Relaxed structures from a DFT study of these cases:
- Mo(C6H6)2 adsorbed on a full inhibitor layer of acetic acid (bound by AcOH + NH2* → C2H3O2* + NH3; 4.3 per nm²) on amorphous Si3N4 with 4.3 NH2 and 4.3 NH per nm²
- the reaction [C2H3O2]* + Mo(C6H6)2 → [C2H3O2]Mo(C6H6)* + C6H6 at a full inhibitor layer of acetic acid (bound by AcOH + NH2* → C2H3O2* + NH3; 4.3 per nm²) on amorphous Si3N4 with 4.3 NH2 and 4.3 NH per nm²
- the reaction Mo(C6H6)2 → Mo(C6H6)* + C6H6 at a full inhibitor layer of acetic acid (bound by AcOH + NH2* → C2H3O2* + NH3; 4.3 per nm²) on amorphous Si3N4 with 4.3 NH2 and 4.3 NH per nm²
- Mo(C6H6)2 adsorbed on a full inhibitor layer of acetic acid (bound by AcOH + NH2* → C2H3O2* + NH3; 4.3 per nm²), less one molecule per cell, on amorphous Si3N4 with 4.3 NH2 and 4.3 NH per nm²
- the reaction [C2H3O2]* + Mo(C6H6)2 → [C2H3O2]Mo(C6H6)* + C6H6 at a full inhibitor layer of acetic acid (bound by AcOH + NH2* → C2H3O2* + NH3; 4.3 per nm²), less one molecule per cell, on amorphous Si3N4 with 4.3 NH2 and 4.3 NH per nm²
- the reaction Mo(C6H6)2 → Mo(C6H6)* + C6H6 at a full inhibitor layer of acetic acid (bound by AcOH + NH2* → C2H3O2* + NH3; 4.3 per nm²), less one molecule per cell, on amorphous Si3N4 with 4.3 NH2 and 4.3 NH per nm²

They can include metastable forms and reference structures, such as a clean host or a free molecule. Learned potentials proposed many of the starting structures, and made any amorphous part.

A slab (C20H44MoN42O8Si31), relaxed in r2SCAN+rVV10 with the first 39 atoms held:
146
Lattice="10.7284 0 0 0.5929 10.8538 0 0 0 27.5" pbc="T T F"
H 2.188 4.547 6
H 5.754 2.33 6.18
H 10.494 4.261 6.169
H 3.997 7.335 6.398
H 6.981 8.052 6.417
H 3.483 2.948 6.589
H 6.258 10.457 6.727
H 5.228 4.859 6.786
Si 1.007 4.577 6.898
H 1.956 8.568 7.009
H 10.335 1.802 7.178
N 3.734 6.919 7.282
Si 5.192 1.868 7.478
N 3.711 2.662 7.536
N 8.811 6.255 7.483
H 2.967 10.382 7.474
N 5.474 0.144 7.553
H 8.732 0.884 7.605
H 11.187 8.916 7.608
N 0.959 6.191 7.706
Si 7.428 7.49 7.714
N 8.138 0.096 7.828
Si 4.791 5.75 7.882
Si 2.231 7.385 7.867
N 10.335 8.554 8.019
N 1.193 3.546 8.275
Si 10.277 6.88 8.401
N 3.258 10.443 8.433
Si 10.619 2.415 8.501
N 6.178 6.616 8.522
Si 6.697 0.455 8.707
N 6.376 2.136 8.839
Si 2.889 3.427 8.774
Si 9.291 9.658 8.783
Si 8.696 4.95 8.914
N 7.897 8.588 8.904
N 9.094 3.269 8.985
N 3.942 4.813 9.137
N 2.371 7.853 9.543
Si 2.252 0.795 9.615
N 0.533 1.13 9.559
Si 3.475 9.265 9.637
Si 7.486 3.034 9.844
N 9.804 5.96 9.786
N 7.274 4.746 9.891
N 3.085 2.258 9.986
N 4.971 8.646 10.018
Si 6.63 8.926 10.026
Si 6.42 6.203 10.21
N 7.116 10.531 10.342
N 9.66 10.483 10.316
Si 3.946 5.084 10.831
N 3.379 10.556 10.822
Si 10.513 0.276 10.915
Si 1.975 7.066 11.103
N 7.028 7.599 11.076
N 5.011 6.294 11.241
N 2.319 5.344 11.282
N 7.747 2.47 11.471
Si 10.043 5.75 11.451
Si 8.44 10.281 11.507
Si 3.679 2.451 11.599
N 4.682 3.787 11.624
Si 4.71 7.95 11.635
N 0.39 7.055 11.744
N 0.914 9.715 11.735
N 10.543 4.126 11.822
N 3.031 8.001 12.145
N 4.74 1.246 12.171
N 10.478 1.41 12.238
Si 9.406 2.797 12.305
Si 1.461 4.235 12.324
Si 4.347 10.713 12.273
N 8.954 8.811 12.378
Si 6.448 1.673 12.496
N 2.232 2.697 12.538
N 8.735 6.018 12.514
Si 7.91 7.473 12.505
Si 10.629 8.533 12.471
H 4.913 4.088 12.571
N 5.234 9.291 12.615
N 7.384 0.316 12.866
Si 2.139 9.351 12.884
Si 1.265 1.417 13.182
H 8.462 5.288 13.163
N 2.906 10.848 13.337
H 5.742 9.237 13.485
O 6.896 7.551 13.832
H 8.077 10.746 13.779
O 6.281 2.609 13.888
N 8.992 3.229 13.897
O 1.406 4.893 13.899
N 0.927 8.595 13.951
H 8.041 3.348 14.205
O 3.631 4.822 14.211
H 1.155 7.658 14.274
H 9.648 3.794 14.415
O 6.81 5.439 14.602
O 0.877 1.983 14.717
C 2.512 4.94 14.662
C 6.421 6.578 14.651
O 10.297 0.205 14.861
H 4.52 7.446 15.007
O 5.593 0.835 15.091
C 5.931 1.996 15.051
H 8.785 6.926 15.293
C 10.716 1.253 15.405
C 5.384 7.107 15.587
H 7.567 9.154 15.566
Mo 10.48 9.29 15.865
H 3.585 10.808 15.868
H 5.448 3.799 16.047
C 2.224 5.176 16.109
C 9.068 7.634 16.059
H 5.78 7.963 16.134
C 6.046 2.905 16.228
C 8.379 8.879 16.227
H 7.078 3.249 16.321
H 1.927 6.22 16.252
H 5.075 6.325 16.273
H 3.335 2.335 16.357
H 1.398 4.548 16.443
C 10.28 1.789 16.71
H 10.247 2.88 16.672
H 3.114 4.974 16.699
H 10.684 6.379 16.773
C 2.809 0.324 16.87
H 9.302 1.37 16.941
C 10.176 7.324 16.893
C 3.012 1.671 17.15
H 5.733 2.384 17.127
C 8.808 9.807 17.222
H 8.287 10.752 17.321
H 0.24 1.503 17.512
H 2.773 9.279 17.645
C 10.644 8.287 17.828
C 2.949 10.325 17.868
C 9.959 9.525 18.003
C 2.783 2.161 18.431
H 0.819 8.091 18.394
H 2.946 3.21 18.652
H 10.351 10.268 18.691
C 2.71 10.814 19.15
C 2.337 1.304 19.432
H 2.355 10.148 19.927
H 2.155 1.685 20.431

A slab (C14H38MoN42O8Si31), relaxed in r2SCAN+rVV10 with the first 39 atoms held:
134
Lattice="10.7284 0 0 0.5929 10.8538 0 0 0 27.5" pbc="T T F"
H 2.188 4.547 6
H 5.754 2.33 6.18
H 10.494 4.261 6.169
H 3.997 7.335 6.398
H 6.981 8.052 6.417
H 3.483 2.948 6.589
H 6.258 10.457 6.727
H 5.228 4.859 6.786
Si 1.007 4.577 6.898
H 1.956 8.568 7.009
H 10.335 1.802 7.178
N 3.734 6.919 7.282
Si 5.192 1.868 7.478
N 3.711 2.662 7.536
N 8.811 6.255 7.483
H 2.967 10.382 7.474
N 5.474 0.144 7.553
H 8.732 0.884 7.605
H 11.187 8.916 7.608
N 0.959 6.191 7.706
Si 7.428 7.49 7.714
N 8.138 0.096 7.828
Si 4.791 5.75 7.882
Si 2.231 7.385 7.867
N 10.335 8.554 8.019
N 1.193 3.546 8.275
Si 10.277 6.88 8.401
N 3.258 10.443 8.433
Si 10.619 2.415 8.501
N 6.178 6.616 8.522
Si 6.697 0.455 8.707
N 6.376 2.136 8.839
Si 2.889 3.427 8.774
Si 9.291 9.658 8.783
Si 8.696 4.95 8.914
N 7.897 8.588 8.904
N 9.094 3.269 8.985
N 3.942 4.813 9.137
N 2.371 7.853 9.543
Si 2.251 0.794 9.615
N 0.533 1.132 9.562
Si 3.475 9.265 9.637
Si 7.487 3.034 9.845
N 9.804 5.959 9.786
N 7.274 4.745 9.891
N 3.086 2.256 9.983
N 4.972 8.647 10.021
Si 6.632 8.924 10.029
Si 6.42 6.203 10.211
N 7.117 10.529 10.343
N 9.661 10.485 10.317
Si 3.944 5.086 10.83
N 3.379 10.556 10.821
Si 10.514 0.277 10.918
Si 1.972 7.066 11.101
N 7.033 7.595 11.075
N 5.01 6.295 11.24
N 2.315 5.343 11.275
N 7.747 2.469 11.474
Si 10.039 5.749 11.452
Si 8.44 10.282 11.508
Si 3.683 2.45 11.593
N 4.685 3.787 11.617
Si 4.705 7.949 11.636
N 0.388 7.054 11.743
N 0.915 9.714 11.731
N 10.538 4.122 11.821
N 3.027 7.999 12.147
N 4.742 1.244 12.163
N 10.484 1.408 12.246
Si 9.406 2.794 12.312
Si 1.458 4.234 12.315
Si 4.349 10.71 12.272
N 8.952 8.812 12.381
Si 6.449 1.671 12.496
N 2.238 2.701 12.533
N 8.735 6.018 12.518
Si 7.909 7.472 12.508
Si 10.628 8.533 12.466
H 4.928 4.088 12.56
N 5.241 9.289 12.612
N 7.395 0.322 12.87
Si 2.138 9.352 12.884
Si 1.277 1.419 13.182
H 8.46 5.284 13.164
N 2.91 10.845 13.337
H 5.691 9.217 13.513
O 6.9 7.548 13.842
H 8.052 10.736 13.778
O 6.247 2.605 13.887
N 8.992 3.232 13.901
O 1.389 4.892 13.89
N 0.92 8.6 13.948
H 8.047 3.296 14.243
O 3.618 4.93 14.158
H 1.147 7.665 14.277
H 9.641 3.804 14.42
C 2.503 4.987 14.633
O 6.83 5.435 14.615
O 0.929 1.984 14.727
C 6.442 6.574 14.67
O 10.32 0.226 14.908
C 5.761 2.006 15.009
O 5.516 0.823 15.056
H 4.524 7.377 15.06
H 8.778 6.944 15.317
C 0.074 1.247 15.449
C 5.419 7.1 15.623
H 7.586 9.182 15.633
H 5.018 3.826 15.781
Mo 10.498 9.295 15.874
C 5.593 2.969 16.134
C 2.234 5.195 16.089
C 9.08 7.641 16.086
H 5.795 7.993 16.123
H 1.991 6.249 16.26
H 5.166 6.335 16.35
C 8.406 8.891 16.278
H 6.569 3.36 16.427
H 1.381 4.601 16.411
H 10.304 2.847 16.737
H 3.117 4.942 16.669
H 10.71 6.373 16.733
C 10.467 1.767 16.793
C 10.21 7.317 16.883
H 5.116 2.472 16.974
H 9.579 1.254 17.152
C 8.864 9.802 17.277
H 8.358 10.753 17.397
H 0.549 1.593 17.507
C 10.711 8.266 17.815
C 10.029 9.5 18.029
H 0.908 8.065 18.345
H 10.432 10.223 18.73

A slab (C8H32N42O8Si31), relaxed in r2SCAN+rVV10 with the first 39 atoms held:
121
Lattice="10.7284 0 0 0.5929 10.8538 0 0 0 25" pbc="T T F"
H 2.188 4.547 6
H 5.754 2.33 6.18
H 10.494 4.261 6.169
H 3.997 7.335 6.398
H 6.981 8.052 6.418
H 3.483 2.948 6.589
H 6.258 10.457 6.727
H 5.228 4.859 6.786
Si 1.007 4.577 6.898
H 1.956 8.568 7.009
H 10.335 1.802 7.179
N 3.734 6.919 7.282
Si 5.192 1.868 7.478
N 3.711 2.662 7.536
N 8.811 6.255 7.483
H 2.967 10.382 7.474
N 5.474 0.144 7.553
H 8.732 0.884 7.606
H 11.187 8.916 7.608
N 0.959 6.191 7.706
Si 7.428 7.49 7.714
N 8.138 0.096 7.828
Si 4.791 5.75 7.882
Si 2.231 7.385 7.867
N 10.335 8.554 8.019
N 1.193 3.546 8.275
Si 10.277 6.88 8.401
N 3.258 10.443 8.433
Si 10.619 2.415 8.501
N 6.178 6.616 8.522
Si 6.697 0.455 8.707
N 6.376 2.136 8.839
Si 2.889 3.427 8.774
Si 9.291 9.658 8.783
Si 8.696 4.95 8.914
N 7.897 8.588 8.904
N 9.094 3.269 8.985
N 3.942 4.813 9.137
N 2.371 7.853 9.543
Si 2.258 0.795 9.617
N 0.538 1.147 9.573
Si 3.476 9.263 9.643
Si 7.489 3.032 9.84
N 9.797 5.965 9.78
N 7.276 4.747 9.897
N 3.088 2.261 9.988
N 4.976 8.639 10.002
Si 6.625 8.93 10.015
Si 6.409 6.202 10.215
N 7.108 10.532 10.342
N 9.651 10.521 10.31
Si 3.935 5.08 10.83
N 3.397 10.563 10.818
Si 10.522 0.274 10.911
Si 1.991 7.076 11.107
N 6.977 7.623 11.118
N 5.003 6.283 11.233
N 2.312 5.342 11.286
Si 10.049 5.752 11.437
N 7.753 2.447 11.461
Si 8.436 10.315 11.502
Si 3.662 2.443 11.608
N 4.66 3.783 11.635
Si 4.754 7.949 11.642
N 0.946 9.693 11.643
N 0.398 7.053 11.726
N 10.526 4.106 11.778
N 3.061 8.02 12.131
N 4.728 1.242 12.19
N 10.456 1.371 12.286
Si 9.407 2.794 12.288
Si 1.44 4.228 12.309
N 8.963 8.831 12.34
Si 4.327 10.707 12.291
Si 10.644 8.549 12.426
Si 6.429 1.698 12.494
N 2.213 2.694 12.545
N 8.743 6.025 12.5
Si 7.934 7.488 12.508
H 4.911 4.091 12.571
N 5.198 9.28 12.688
N 7.35 0.328 12.888
Si 2.131 9.35 12.859
H 8.521 5.268 13.147
H 6.108 9.488 13.072
Si 1.258 1.411 13.218
N 2.886 10.845 13.331
O 6.274 2.736 13.812
N 8.996 3.362 13.848
H 7.872 10.654 13.755
O 1.27 4.889 13.862
O 6.977 7.382 13.873
N 0.873 8.724 13.876
O 3.464 5.071 14.293
H 8.281 2.939 14.413
H 9.753 3.724 14.414
H 1.005 7.965 14.53
H 9.415 0.436 14.629
O 0.895 1.944 14.741
C 2.313 5.106 14.677
C 5.763 2.277 14.993
C 6.848 8.16 14.967
O 7.454 9.194 15.112
O 5.437 1.129 15.15
H 5.029 7.146 15.422
C 9.889 0.503 15.611
C 10.684 1.76 15.701
H 4.96 4.101 15.692
H 11.141 10.491 15.677
C 5.88 7.583 15.947
C 5.697 3.362 16.018
H 6.658 3.875 16.08
C 1.885 5.359 16.086
H 1.088 6.104 16.119
H 9.138 0.473 16.396
H 1.453 4.434 16.479
H 6.374 6.773 16.491
O 10.557 2.603 16.554
H 2.729 5.675 16.693
H 5.568 8.349 16.65
H 5.422 2.945 16.981

A slab (C8H32N42O8Si31), relaxed in r2SCAN+rVV10 with the first 39 atoms held:
121
Lattice="10.7284 0 0 0.5929 10.8538 0 0 0 25" pbc="T T F"
H 2.188 4.547 6
H 5.754 2.33 6.18
H 10.494 4.261 6.169
H 3.997 7.335 6.398
H 6.981 8.052 6.418
H 3.483 2.948 6.589
H 6.258 10.457 6.727
H 5.228 4.859 6.786
Si 1.007 4.577 6.898
H 1.956 8.568 7.009
H 10.335 1.802 7.179
N 3.734 6.919 7.282
Si 5.192 1.868 7.478
N 3.711 2.662 7.536
N 8.811 6.255 7.483
H 2.967 10.382 7.474
N 5.474 0.144 7.553
H 8.732 0.884 7.606
H 11.187 8.916 7.608
N 0.959 6.191 7.706
Si 7.428 7.49 7.714
N 8.138 0.096 7.828
Si 4.791 5.75 7.882
Si 2.231 7.385 7.867
N 10.335 8.554 8.019
N 1.193 3.546 8.275
Si 10.277 6.88 8.401
N 3.258 10.443 8.433
Si 10.619 2.415 8.501
N 6.178 6.616 8.522
Si 6.697 0.455 8.707
N 6.376 2.136 8.839
Si 2.889 3.427 8.774
Si 9.291 9.658 8.783
Si 8.696 4.95 8.914
N 7.897 8.588 8.904
N 9.094 3.269 8.985
N 3.942 4.813 9.137
N 2.371 7.853 9.543
Si 2.258 0.795 9.617
N 0.538 1.145 9.573
Si 3.479 9.262 9.637
Si 7.492 3.032 9.838
N 9.799 5.961 9.78
N 7.272 4.741 9.888
N 3.088 2.261 9.989
N 4.977 8.642 10.026
Si 6.636 8.919 10.034
Si 6.423 6.2 10.214
N 7.106 10.529 10.342
N 9.647 10.517 10.317
Si 3.938 5.087 10.83
N 3.404 10.56 10.814
Si 10.518 0.276 10.913
Si 1.968 7.066 11.103
N 7.041 7.59 11.083
N 5.012 6.289 11.24
N 2.31 5.34 11.281
Si 10.036 5.745 11.439
N 7.754 2.459 11.465
Si 8.429 10.316 11.509
Si 3.663 2.449 11.609
N 4.66 3.791 11.64
Si 4.703 7.943 11.636
N 0.946 9.693 11.642
N 11.109 7.054 11.728
N 10.528 4.103 11.776
N 3.033 7.994 12.143
N 4.734 1.253 12.188
N 10.466 1.372 12.287
Si 9.408 2.796 12.304
Si 1.438 4.223 12.304
Si 4.355 10.706 12.271
Si 10.636 8.554 12.431
N 8.954 8.845 12.376
Si 6.437 1.712 12.488
N 2.217 2.693 12.545
N 8.726 6.011 12.498
Si 7.933 7.483 12.506
H 4.893 4.097 12.582
N 5.261 9.283 12.611
N 7.384 0.364 12.889
Si 2.13 9.353 12.854
Si 1.269 1.404 13.22
H 8.612 5.346 13.26
N 2.914 10.834 13.328
H 5.583 9.158 13.561
H 7.788 10.669 13.716
O 6.248 2.717 13.838
N 9.007 3.311 13.868
O 1.265 4.885 13.858
O 6.971 7.558 13.881
N 0.873 8.734 13.879
H 8.127 3.175 14.329
O 3.456 5.042 14.299
H 9.686 3.787 14.443
H 1.003 7.979 14.537
H 9.336 0.576 14.653
O 0.924 1.923 14.746
C 2.301 5.092 14.678
C 5.807 2.178 15.01
C 6.916 6.769 14.983
O 5.612 0.992 15.139
O 7.727 5.912 15.227
H 4.836 6.703 15.307
C 9.865 0.542 15.607
H 11.068 10.49 15.583
C 10.731 1.748 15.73
H 4.882 3.937 15.721
C 5.721 7.089 15.823
H 5.604 8.168 15.94
C 5.627 3.215 16.066
C 1.872 5.347 16.085
H 1.058 6.073 16.116
H 6.559 3.77 16.204
H 9.159 0.513 16.433
H 1.46 4.414 16.483
O 10.682 2.55 16.625
H 2.711 5.679 16.69
H 5.81 6.606 16.793
H 5.314 2.749 16.995

A slab (C14H38MoN42O8Si31), relaxed in r2SCAN+rVV10 with the first 39 atoms held:
134
Lattice="10.7284 0 0 0.5929 10.8538 0 0 0 27.5" pbc="T T F"
H 2.188 4.547 6
H 5.754 2.33 6.18
H 10.494 4.261 6.169
H 3.997 7.335 6.398
H 6.981 8.052 6.417
H 3.483 2.948 6.589
H 6.258 10.457 6.727
H 5.228 4.859 6.786
Si 1.007 4.577 6.898
H 1.956 8.568 7.009
H 10.335 1.802 7.178
N 3.734 6.919 7.282
Si 5.192 1.868 7.478
N 3.711 2.662 7.536
N 8.811 6.255 7.483
H 2.967 10.382 7.474
N 5.474 0.144 7.553
H 8.732 0.884 7.605
H 11.187 8.916 7.608
N 0.959 6.191 7.706
Si 7.428 7.49 7.714
N 8.138 0.096 7.828
Si 4.791 5.75 7.882
Si 2.231 7.385 7.867
N 10.335 8.554 8.019
N 1.193 3.546 8.275
Si 10.277 6.88 8.401
N 3.258 10.443 8.433
Si 10.619 2.415 8.501
N 6.178 6.616 8.522
Si 6.697 0.455 8.707
N 6.376 2.136 8.839
Si 2.889 3.427 8.774
Si 9.291 9.658 8.783
Si 8.696 4.95 8.914
N 7.897 8.588 8.904
N 9.094 3.269 8.985
N 3.942 4.813 9.137
N 2.371 7.853 9.543
Si 2.265 0.799 9.614
N 0.547 1.155 9.574
Si 3.479 9.261 9.636
Si 7.486 3.037 9.839
N 9.796 5.963 9.785
N 7.273 4.746 9.89
N 3.097 2.263 9.991
N 4.979 8.647 10.016
Si 6.636 8.921 10.037
Si 6.421 6.205 10.218
N 7.11 10.533 10.337
N 9.654 10.539 10.297
Si 3.936 5.079 10.829
N 3.409 10.563 10.808
Si 10.523 0.281 10.902
Si 1.976 7.06 11.102
N 7.005 7.602 11.112
N 5.003 6.284 11.228
N 2.309 5.331 11.281
N 7.742 2.482 11.477
Si 10.021 5.763 11.451
Si 8.446 10.315 11.489
Si 3.664 2.45 11.615
Si 4.725 7.941 11.628
N 0.954 9.695 11.618
N 4.662 3.791 11.656
N 0.39 7.05 11.73
N 10.511 4.117 11.804
N 3.043 7.991 12.136
N 4.737 1.252 12.199
N 10.461 1.374 12.284
Si 9.404 2.796 12.303
Si 1.433 4.23 12.313
N 8.975 8.839 12.312
Si 4.361 10.699 12.258
Si 10.644 8.558 12.411
Si 6.45 1.676 12.484
N 2.211 2.696 12.544
N 8.724 6.046 12.522
Si 7.908 7.523 12.55
H 4.867 4.113 12.601
N 5.261 9.285 12.609
Si 2.136 9.353 12.829
N 7.423 0.358 12.868
Si 1.265 1.404 13.206
H 8.515 5.303 13.186
N 2.911 10.841 13.309
H 5.448 9.129 13.601
H 7.884 10.614 13.686
O 6.235 2.589 13.924
N 8.99 3.34 13.874
O 1.288 4.899 13.868
O 7.037 7.6 13.942
N 0.878 8.75 13.862
O 3.483 4.966 14.34
H 9.746 3.727 14.426
H 8.324 2.864 14.458
H 1.012 7.998 14.524
H 9.369 0.478 14.658
O 0.929 1.906 14.748
C 2.327 5.082 14.695
H 3.863 8.023 14.942
C 5.843 2.034 15.067
O 7.834 9.483 15.062
O 5.74 0.817 15.204
C 7.461 8.201 15.161
H 9.227 6.997 15.311
C 9.89 0.504 15.618
H 3.253 10.378 15.633
H 11.116 10.468 15.624
C 10.721 1.736 15.715
H 4.774 3.702 15.798
C 4.279 8.466 15.84
C 8.365 7.279 15.93
C 5.563 3.025 16.141
C 1.892 5.406 16.088
H 1.114 6.172 16.081
Mo 6.128 9.612 16.068
H 7.844 6.358 16.2
H 6.451 3.639 16.305
H 5.446 6.717 16.335
C 3.904 9.785 16.259
H 9.174 0.467 16.435
H 1.435 4.507 16.513
O 10.627 2.571 16.581
H 2.738 5.731 16.688
C 5.131 7.695 16.68
H 8.723 7.768 16.835
H 5.277 2.521 17.059
C 4.421 10.31 17.462
H 3.636 0.497 17.697
C 5.783 8.291 17.789
C 5.446 9.632 18.169
H 6.526 7.742 18.349
H 5.925 10.091 19.023

A slab (C20H44MoN42O8Si31), relaxed in r2SCAN+rVV10 with the first 39 atoms held:
146
Lattice="10.7284 0 0 0.5929 10.8538 0 0 0 27.5" pbc="T T F"
H 2.188 4.547 6
H 5.754 2.33 6.18
H 10.494 4.261 6.169
H 3.997 7.335 6.398
H 6.981 8.052 6.417
H 3.483 2.948 6.589
H 6.258 10.457 6.727
H 5.228 4.859 6.786
Si 1.007 4.577 6.898
H 1.956 8.568 7.009
H 10.335 1.802 7.178
N 3.734 6.919 7.282
Si 5.192 1.868 7.478
N 3.711 2.662 7.536
N 8.811 6.255 7.483
H 2.967 10.382 7.474
N 5.474 0.144 7.553
H 8.732 0.884 7.605
H 11.187 8.916 7.608
N 0.959 6.191 7.706
Si 7.428 7.49 7.714
N 8.138 0.096 7.828
Si 4.791 5.75 7.882
Si 2.231 7.385 7.867
N 10.335 8.554 8.019
N 1.193 3.546 8.275
Si 10.277 6.88 8.401
N 3.258 10.443 8.433
Si 10.619 2.415 8.501
N 6.178 6.616 8.522
Si 6.697 0.455 8.707
N 6.376 2.136 8.839
Si 2.889 3.427 8.774
Si 9.291 9.658 8.783
Si 8.696 4.95 8.914
N 7.897 8.588 8.904
N 9.094 3.269 8.985
N 3.942 4.813 9.137
N 2.371 7.853 9.543
Si 2.258 0.795 9.615
N 0.539 1.141 9.564
Si 3.48 9.26 9.633
Si 7.49 3.033 9.841
N 9.799 5.962 9.787
N 7.273 4.742 9.889
N 3.08 2.265 9.995
N 4.977 8.637 10.016
Si 6.635 8.919 10.032
Si 6.422 6.2 10.213
N 7.106 10.529 10.34
N 9.645 10.52 10.312
Si 3.937 5.09 10.83
N 3.408 10.558 10.809
Si 10.518 0.274 10.901
Si 1.969 7.07 11.104
N 7.041 7.588 11.08
N 5.012 6.291 11.241
N 2.31 5.343 11.282
N 7.746 2.469 11.473
Si 10.039 5.745 11.451
Si 8.43 10.31 11.506
Si 3.666 2.457 11.61
N 4.663 3.796 11.641
Si 4.706 7.945 11.631
N 0.954 9.688 11.617
N 0.385 7.056 11.739
N 10.531 4.1 11.791
N 3.035 7.999 12.145
N 4.738 1.256 12.175
N 10.473 1.372 12.27
Si 9.401 2.785 12.321
Si 1.439 4.231 12.312
Si 4.364 10.71 12.257
Si 10.64 8.563 12.428
N 8.959 8.839 12.361
Si 6.44 1.699 12.49
N 8.739 6.015 12.524
Si 7.935 7.482 12.504
N 2.226 2.702 12.566
H 4.901 4.107 12.581
N 5.256 9.289 12.601
Si 2.133 9.368 12.841
N 7.377 0.348 12.882
Si 1.264 1.398 13.189
H 8.578 5.316 13.25
N 2.922 10.848 13.313
H 5.706 9.206 13.5
H 7.859 10.678 13.738
O 6.22 2.675 13.862
N 8.965 3.28 13.88
O 1.3 4.933 13.858
O 6.987 7.626 13.874
N 0.865 8.8 13.875
H 8.033 3.222 14.25
O 3.503 5.078 14.251
H 9.676 3.357 14.593
C 2.354 5.245 14.612
H 0.957 8.136 14.63
O 0.73 1.855 14.688
O 6.971 5.583 14.819
C 6.546 6.708 14.768
C 5.731 2.115 14.993
H 4.588 7.444 15.012
O 5.519 0.925 15.086
H 9.553 9.749 15.278
H 9.804 7.265 15.45
C 5.473 7.282 15.636
H 3.231 1.23 15.657
H 4.785 3.86 15.721
C 1.273 2.053 15.909
C 1.989 5.816 15.95
H 5.793 8.244 16.04
H 2.027 0.08 16.146
C 5.499 3.112 16.076
H 0.915 5.898 16.091
H 2.466 6.791 16.063
C 9.037 9.208 16.064
C 9.207 7.805 16.177
C 2.36 1.106 16.302
H 6.419 3.662 16.277
H 5.226 6.589 16.435
O 0.838 2.933 16.61
H 2.393 5.161 16.724
H 7.502 0.112 16.919
H 5.137 2.61 16.969
C 8.223 9.893 16.998
C 8.576 7.089 17.225
H 2.635 1.272 17.34
H 8.716 6.017 17.305
H 2.02 9.048 17.277
H 0.356 0.336 18.036
C 7.59 9.18 18.047
C 1.353 9.051 18.131
C 7.771 7.778 18.164
Mo 9.819 8.756 18.162
H 1.535 6.915 18.496
C 0.753 10.262 18.559
C 1.079 7.842 18.819
H 6.983 9.711 18.771
H 7.297 7.236 18.975
C 10.606 10.262 19.673
C 10.932 7.844 19.932
H 9.547 0.332 19.991
C 10.33 9.053 20.358
H 10.719 6.918 20.452
H 9.65 9.052 21.201
